Relaxed point defects in Al20Li2Mg (Cmmm)

Each is one defect in a periodic cell, named by the atoms that it adds and removes. Nearby atoms may have rearranged, and its site needn't be the most stable one. Unless it was free, the lattice is the bulk crystal's, which may come from another functional.

One interstitial H atom (Al80HLi8Mg4), relaxed in r2SCAN with the lattice free:
93
Lattice="-4.003 -0.0086 -4.01 -3.9995 -0.0146 4.0065 -1.8685 46.4966 -0.0344" pbc="T T T"
Al -5.956 2.049 -2.059
Al -3.957 4.009 -2.053
Al -5.957 6.103 -2.053
Al -3.947 8.186 -2.05
Al -3.976 -0.007 -2.034
Al -5.953 10.175 -2.049
Al -3.948 12.165 -2.043
Al -5.95 14.198 -2.041
Al -3.941 16.222 -2.037
Al -5.946 18.216 -2.035
Al -3.936 20.229 -2.032
Al -5.941 22.224 -2.031
Al -3.933 24.247 -2.027
Al -5.937 26.244 -2.027
Al -3.928 28.257 -2.023
Al -5.934 30.251 -2.021
Al -3.926 32.275 -2.017
Al -5.927 34.305 -2.013
Al -3.922 36.299 -2.008
Al -5.929 38.286 -2.006
Al -3.925 40.372 -1.996
Al -5.937 42.451 -1.998
Al -3.948 44.398 -1.967
Al -6.008 0.069 -0.08
Li -3.946 2.017 -0.062
Al -5.955 4.001 -0.05
Mg -3.953 6.097 -0.05
Al -1.979 -0.003 -0.032
Li -7.973 2.022 -0.039
Al -1.958 4.013 -0.049
Mg -7.955 6.085 -0.048
Al -5.948 8.18 -0.047
Al -1.948 8.191 -0.046
Li -7.949 10.145 -0.046
Li -3.949 10.153 -0.04
Al -5.95 12.158 -0.041
Al -1.949 12.169 -0.038
Al -7.946 14.172 -0.038
Al -3.944 14.184 -0.036
Al -5.943 16.214 -0.034
Al -1.942 16.226 -0.032
Al -7.944 18.205 -0.031
Al -3.941 18.218 -0.03
Al -5.94 20.222 -0.029
Al -1.938 20.234 -0.027
Al -7.937 22.215 -0.028
Al -3.936 22.228 -0.026
Al -5.936 24.241 -0.024
Al -1.934 24.252 -0.022
Al -7.934 26.234 -0.022
Al -3.932 26.246 -0.021
Al -5.93 28.252 -0.02
Al -1.929 28.263 -0.018
Al -7.931 30.242 -0.018
Al -3.93 30.255 -0.017
Al -5.929 32.286 -0.012
Al -1.927 32.296 -0.012
Al -7.925 34.3 -0.01
Al -3.923 34.311 -0.009
Li -5.925 36.313 -0.008
Li -1.924 36.327 -0.005
Al -7.926 38.278 -0.004
Al -3.925 38.289 -0.002
Mg -5.929 40.37 0.008
Mg -1.918 40.383 0.003
Al -7.924 42.463 0.005
Al -3.919 42.458 0.023
Li -5.895 44.461 -0.017
Li -1.89 44.501 -0.019
H -6.925 45.511 1.016
Al -5.956 2.001 1.949
Al -3.959 4.008 1.95
Al -3.93 0.073 2.001
Al -5.953 6.099 1.955
Al -3.944 8.184 1.958
Al -5.952 10.174 1.961
Al -3.945 12.164 1.965
Al -5.948 14.194 1.967
Al -3.939 16.218 1.971
Al -5.944 18.213 1.973
Al -3.935 20.226 1.976
Al -5.94 22.221 1.978
Al -3.931 24.245 1.981
Al -5.937 26.24 1.983
Al -3.927 28.252 1.986
Al -5.932 30.247 1.988
Al -3.924 32.272 1.991
Al -5.927 34.304 1.993
Al -3.922 36.291 1.998
Al -5.927 38.283 2.001
Al -3.918 40.374 2.006
Al -5.917 42.466 2.016
Al -3.887 44.487 1.983
